Relaxed structures: P42/mnm MoO2(001) on P-6m2 InSe(0001)

3 cells of MoO2(001) on 5 of InSe(0001), with [110] along [1-100]; the film is strained by +0.4% and −3.4% in the plane and +2.0% along its normal. The learned potential PET-MAD placed the film on the substrate, for up to three pairs of terminations. DFT then relaxed up to 6 Å on each side of the interface, with the rest of the substrate held and the rest of the film rigid, and the same atoms of each slab alone.

The interface (40 In, 27 Mo, 54 O and 40 Se atoms), relaxed in r2SCAN+rVV10:
161
Lattice="0 6.9732 0 -10.0649 -3.4866 0 0 0 57.6" pbc="T T F"
Se -10.06 -3.48 6.703
Se -8.047 0.007 6.703
Se -4.021 0.007 6.703
Se -6.034 3.493 6.703
Se -2.008 3.493 6.703
In -10.06 -1.156 7.974
In -6.034 -1.156 7.974
In -8.047 2.331 7.974
In -4.021 2.331 7.974
In -2.008 5.817 7.974
In -6.039 -1.162 10.764
In -8.052 2.324 10.764
In -4.026 2.324 10.764
In 0 2.324 10.764
In -2.013 5.811 10.764
Se -8.052 0 12.032
Se -4.026 0 12.032
Se 0 0 12.032
Se -6.039 3.487 12.032
Se -2.013 3.487 12.032
Se -8.052 -2.324 15.153
Se -6.039 1.162 15.153
Se -2.013 1.162 15.153
Se -4.026 4.649 15.153
Se 0 4.649 15.153
In -8.052 0 16.421
In -4.026 0 16.421
In 0 0 16.421
In -6.039 3.487 16.421
In -2.013 3.487 16.421
In -8.052 0 19.209
In -4.026 0 19.209
In 0 0 19.209
In -6.039 3.487 19.209
In -2.013 3.487 19.209
Se -8.052 -2.324 20.477
Se -6.039 1.162 20.477
Se -2.013 1.162 20.477
Se -4.026 4.649 20.477
Se 0 4.649 20.477
Se -8.052 0 23.599
Se -4.026 0 23.599
Se 0 0 23.599
Se -6.039 3.487 23.599
Se -2.013 3.487 23.599
In -6.039 -1.162 24.867
In -8.052 2.324 24.867
In -4.026 2.324 24.867
In 0 2.324 24.867
In -2.013 5.811 24.867
In -6.039 -1.162 27.654
In -8.052 2.324 27.654
In -4.026 2.324 27.654
In 0 2.324 27.654
In -2.013 5.811 27.654
Se -8.052 0 28.922
Se -4.026 0 28.922
Se 0 0 28.922
Se -6.039 3.487 28.922
Se -2.013 3.487 28.922
Se -8.052 -2.324 32.044
Se -6.039 1.162 32.044
Se -2.013 1.162 32.044
Se -4.026 4.649 32.044
Se 0 4.649 32.044
In -8.058 -0.008 33.304
In -4.02 -0.008 33.303
In -10.054 3.488 33.334
In -6.039 3.49 33.26
In -2.024 3.49 33.334
In -6.032 3.501 36.001
In -7.968 -0.044 36.099
In -4.099 -0.041 36.099
In -9.891 -3.385 36.161
In -2.166 3.598 36.162
Se -6.035 1.239 37.327
Se -1.994 1.183 37.27
Se 0.001 4.666 37.284
Se -7.833 -2.28 37.509
Se -4.228 4.695 37.508
Mo -6.013 4.723 39.7
O -9.267 -0.676 39.848
O -2.724 -0.684 39.839
O -9.301 3.119 39.846
O -2.742 3.117 39.843
O -6.026 -0.406 39.874
Mo -9.351 1.221 39.906
Mo -2.667 1.216 39.904
O -6.001 2.874 39.865
Mo -9.262 -2.264 41.099
O -1.138 1.246 41.09
Mo -2.756 4.705 41.093
O -0.814 4.684 41.093
O -7.361 -2.279 41.237
O -7.905 1.249 41.181
Mo -6.01 1.232 41.217
O -4.115 1.202 41.174
O -4.658 4.735 41.231
Mo -9.401 1.222 42.425
Mo -2.618 1.218 42.418
O -9.347 -0.726 42.476
O -2.613 -0.73 42.469
O -6.038 -0.316 42.544
O -5.977 2.773 42.547
O -9.406 3.172 42.471
O -2.675 3.169 42.471
Mo -6.008 4.715 42.699
Mo -9.39 -2.265 43.707
Mo -2.629 4.707 43.704
Mo -6.008 1.226 43.778
O -4.075 1.18 43.848
O -7.94 1.266 43.85
O -1.215 1.272 43.902
O -0.742 4.659 43.906
O -7.529 -2.315 43.965
O -4.488 4.761 43.968
O -9.304 -0.75 45.242
O -2.594 -0.75 45.242
O -6.069 -0.29 45.243
Mo -9.364 1.222 45.244
Mo -2.654 1.222 45.244
O -5.949 2.736 45.242
O -9.424 3.196 45.243
O -2.714 3.196 45.243
Mo -6.009 4.709 45.244
O -7.436 -2.303 46.649
O -4.081 1.184 46.649
O -7.938 1.26 46.65
O -1.228 1.26 46.65
O -4.583 4.746 46.65
O -0.726 4.67 46.649
Mo -9.363 -2.266 46.852
Mo -6.008 1.221 46.852
Mo -2.653 4.707 46.852
O -9.332 -0.742 48.112
O -2.623 -0.742 48.112
O -6.042 -0.303 48.111
Mo -9.363 1.22 48.116
Mo -2.653 1.22 48.116
O -5.978 2.744 48.112
O -9.397 3.184 48.111
O -2.687 3.184 48.111
Mo -6.008 4.706 48.116
O -7.484 -2.299 49.395
O -4.129 1.188 49.395
O -7.89 1.252 49.398
O -1.18 1.252 49.398
O -4.535 4.739 49.398
O -0.774 4.675 49.395
Mo -9.363 -2.268 49.453
Mo -6.008 1.218 49.453
Mo -2.653 4.705 49.453
Mo -9.365 1.22 50.612
Mo -2.655 1.22 50.612
Mo -6.01 4.707 50.612
O -9.346 -0.622 50.837
O -2.636 -0.622 50.837
O -6.028 -0.42 50.836
O -5.991 2.865 50.837
O -9.383 3.066 50.836
O -2.673 3.066 50.836

The strained slab of P42/mnm MoO2(001) alone (27 Mo and 54 O atoms), relaxed in r2SCAN+rVV10:
81
Lattice="0 6.9732 0 -10.0649 -3.4866 0 0 0 25.6" pbc="T T F"
O -9.324 -0.724 7.328
O -2.613 -0.724 7.328
O -6.022 -0.494 7.327
O -5.97 2.762 7.328
O -9.376 2.992 7.328
O -2.666 2.993 7.327
Mo -9.351 1.134 7.468
Mo -2.64 1.134 7.468
Mo -5.996 4.621 7.468
Mo -9.35 -2.352 8.696
O -7.46 -2.392 8.684
Mo -5.995 1.134 8.695
O -4.105 1.095 8.684
O -7.885 1.174 8.684
O -1.175 1.173 8.684
Mo -2.64 4.621 8.695
O -0.75 4.581 8.684
O -4.53 4.66 8.683
O -9.308 -0.819 10
O -2.598 -0.819 10
O -6.037 -0.399 10
O -5.954 2.668 10
O -9.392 3.087 10
O -2.682 3.087 10
Mo -9.35 1.134 10.054
Mo -2.64 1.134 10.053
Mo -5.995 4.621 10.053
Mo -9.35 -2.352 11.262
Mo -5.995 1.134 11.261
Mo -2.64 4.621 11.262
O -7.459 -2.407 11.399
O -4.104 1.079 11.399
O -7.886 1.19 11.399
O -1.176 1.19 11.399
O -0.749 4.566 11.4
O -4.531 4.676 11.399
O -9.29 -0.839 12.749
O -2.58 -0.839 12.749
O -6.055 -0.379 12.75
O -5.935 2.648 12.749
O -9.41 3.108 12.75
O -2.7 3.108 12.75
Mo -9.35 1.134 12.75
Mo -2.64 1.134 12.75
Mo -5.995 4.62 12.75
O -7.422 -2.391 14.156
O -4.067 1.095 14.156
O -7.924 1.171 14.157
O -1.214 1.171 14.157
O -0.712 4.582 14.156
O -4.569 4.658 14.157
Mo -9.349 -2.354 14.359
Mo -5.994 1.132 14.359
Mo -2.639 4.619 14.359
O -9.318 -0.831 15.618
O -2.608 -0.831 15.618
O -6.028 -0.391 15.617
Mo -9.348 1.131 15.622
Mo -2.639 1.131 15.622
O -5.963 2.656 15.618
O -9.383 3.095 15.617
O -2.673 3.095 15.617
Mo -5.993 4.618 15.622
O -7.47 -2.387 16.901
O -4.115 1.1 16.901
O -7.875 1.164 16.905
O -1.165 1.164 16.905
O -0.76 4.586 16.901
O -4.52 4.65 16.905
Mo -9.349 -2.357 16.96
Mo -5.994 1.13 16.96
Mo -2.639 4.616 16.96
Mo -9.351 1.132 18.119
Mo -2.641 1.132 18.119
Mo -5.996 4.619 18.119
O -9.332 -0.71 18.344
O -2.622 -0.71 18.344
O -6.014 -0.509 18.343
O -5.976 2.777 18.344
O -9.369 2.978 18.343
O -2.659 2.978 18.343
